Relaxed structures: Nb15Mo

In Nb15Mo, every Mo atom was replaced by V, Cr or Mn. Each began in the structure of Nb15Mo, and the atoms and the lattice relaxed within its symmetry.

Nb15Mo (Cmmm), relaxed in PBEsol (GPAW):
{"group": "Cmmm", "cell": {"a": 6.512, "b": 9.201, "c": 9.231}, "sites": [["Mo", "2d", 0, 0, 0.5], ["Nb", "2a", 0, 0, 0], ["Nb", "2b", 0, 0.5, 0], ["Nb", "2c", 0, 0.5, 0.5], ["Nb", "4e", 0.25, 0.25, 0], ["Nb", "4f", 0.25, 0.25, 0.5], ["Nb", "8n", 0, 0.2506, 0.2494], ["Nb", "8o", 0.2472, 0, 0.2548]]}

Nb15V (Cmmm), relaxed in PBEsol (GPAW):
{"group": "Cmmm", "cell": {"a": 6.514, "b": 9.182, "c": 9.2}, "sites": [["Nb", "2a", 0, 0, 0], ["Nb", "2b", 0, 0.5, 0], ["Nb", "2c", 0, 0.5, 0.5], ["Nb", "4e", 0.25, 0.25, 0], ["Nb", "4f", 0.25, 0.25, 0.5], ["Nb", "8n", 0, 0.2485, 0.2526], ["Nb", "8o", 0.2483, 0, 0.2552], ["V", "2d", 0, 0, 0.5]]}

Nb15Cr (Cmmm), relaxed in PBEsol (GPAW):
{"group": "Cmmm", "cell": {"a": 6.485, "b": 9.177, "c": 9.176}, "sites": [["Cr", "2d", 0, 0, 0.5], ["Nb", "2a", 0, 0, 0], ["Nb", "2b", 0, 0.5, 0], ["Nb", "2c", 0, 0.5, 0.5], ["Nb", "4e", 0.25, 0.25, 0], ["Nb", "4f", 0.25, 0.25, 0.5], ["Nb", "8n", 0, 0.2495, 0.2517], ["Nb", "8o", 0.2452, 0, 0.2595]]}

Nb15Mn (Cmmm), relaxed in PBEsol (GPAW):
{"group": "Cmmm", "cell": {"a": 6.47, "b": 9.187, "c": 9.147}, "sites": [["Mn", "2d", 0, 0, 0.5], ["Nb", "2a", 0, 0, 0], ["Nb", "2b", 0, 0.5, 0], ["Nb", "2c", 0, 0.5, 0.5], ["Nb", "4e", 0.25, 0.25, 0], ["Nb", "4f", 0.25, 0.25, 0.5], ["Nb", "8n", 0, 0.2494, 0.2516], ["Nb", "8o", 0.2448, 0, 0.2609]]}
